Relaxed structures: In0.625Al0.375Sb/In0.75Al0.25Sb on In0.75Al0.25Sb(001)

Each layer is strained to the substrate's lattice, and an alloy is one quasirandom cell.

A superlattice of the two layers (12 Al, 36 In and 48 Sb atoms), relaxed in r2SCAN:
96
Lattice="9.1019 0 0 0 9.1019 0 0 0 38.2802" pbc="T T T"
In 0.015 4.556 0.833
Al 4.536 4.556 0.789
In 0.015 9.096 0.78
In 4.536 9.096 0.817
Sb 6.721 4.555 2.324
Sb 2.382 4.553 2.374
Sb 6.836 9.097 2.42
Sb 2.266 9.099 2.467
In 6.793 2.307 4.009
In 6.793 6.793 4.018
In 2.312 2.306 4.069
In 2.312 6.795 4.074
Sb 9.078 2.373 5.64
Sb 9.079 6.729 5.645
Sb 4.58 2.274 5.744
Sb 4.578 6.828 5.749
Al 4.589 0.001 7.191
In 9.056 0.001 7.181
Al 4.586 4.55 7.185
Al 9.062 4.55 7.18
Sb 2.367 0 8.65
Sb 2.272 4.55 8.553
Sb 6.825 4.55 8.713
Sb 6.727 0 8.809
In 2.308 2.306 10.24
Al 6.798 2.303 10.233
In 2.308 6.795 10.24
Al 6.799 6.799 10.233
Sb 9.014 2.264 11.726
Sb 9.014 6.838 11.727
Sb 4.645 2.375 11.826
Sb 4.646 6.727 11.826
In 4.588 0 13.362
In 9.064 0.001 13.398
Al 4.591 4.55 13.384
In 9.069 4.55 13.353
Sb 2.357 4.55 14.862
Sb 2.291 0.001 14.978
Sb 6.75 4.549 14.952
Sb 6.809 0.002 15.069
In 2.306 2.315 16.579
In 2.306 6.786 16.575
In 6.799 6.787 16.644
In 6.799 2.315 16.653
Sb 0.023 2.301 18.221
Sb 0.021 6.802 18.212
Sb 4.529 2.369 18.306
Sb 4.531 6.733 18.296
Al 4.536 4.556 19.846
In 0.017 9.098 19.835
In 4.536 9.098 19.827
In 0.015 4.555 19.891
Sb 2.384 4.565 21.433
Sb 6.719 4.555 21.391
Sb 6.815 9.099 21.448
Sb 2.289 9.088 21.49
In 2.336 2.29 23.083
In 6.768 2.29 23.061
In 2.336 6.811 23.136
In 6.77 6.812 23.073
Sb 9.096 2.285 24.621
Sb 9.079 6.819 24.665
Sb 4.559 2.274 24.81
Sb 4.582 6.828 24.851
Al 4.571 0.017 26.285
In 9.076 0.02 26.279
Al 4.572 4.534 26.28
In 9.076 4.533 26.278
Sb 2.368 0.002 27.788
Sb 2.36 4.548 27.77
Sb 6.726 0.089 27.873
Sb 6.736 4.464 27.856
In 2.32 2.285 29.426
Al 6.777 2.287 29.42
In 2.328 6.816 29.42
In 6.78 6.819 29.416
Sb 9.011 2.266 30.903
Sb 4.64 2.357 31.04
Sb 0.001 6.839 30.985
Sb 4.556 6.744 31.124
In 4.57 0.022 32.626
In 9.08 0.025 32.615
Al 4.572 4.529 32.614
In 9.085 4.529 32.575
Sb 2.355 4.525 34.114
Sb 2.279 0.021 34.236
Sb 6.749 4.546 34.164
Sb 6.82 0.002 34.287
In 2.307 2.313 35.849
In 2.307 6.786 35.8
In 6.796 2.314 35.873
In 6.797 6.786 35.865
Sb 0.02 6.802 37.435
Sb 0.01 2.299 37.455
Sb 4.53 6.744 37.53
Sb 4.541 2.357 37.552
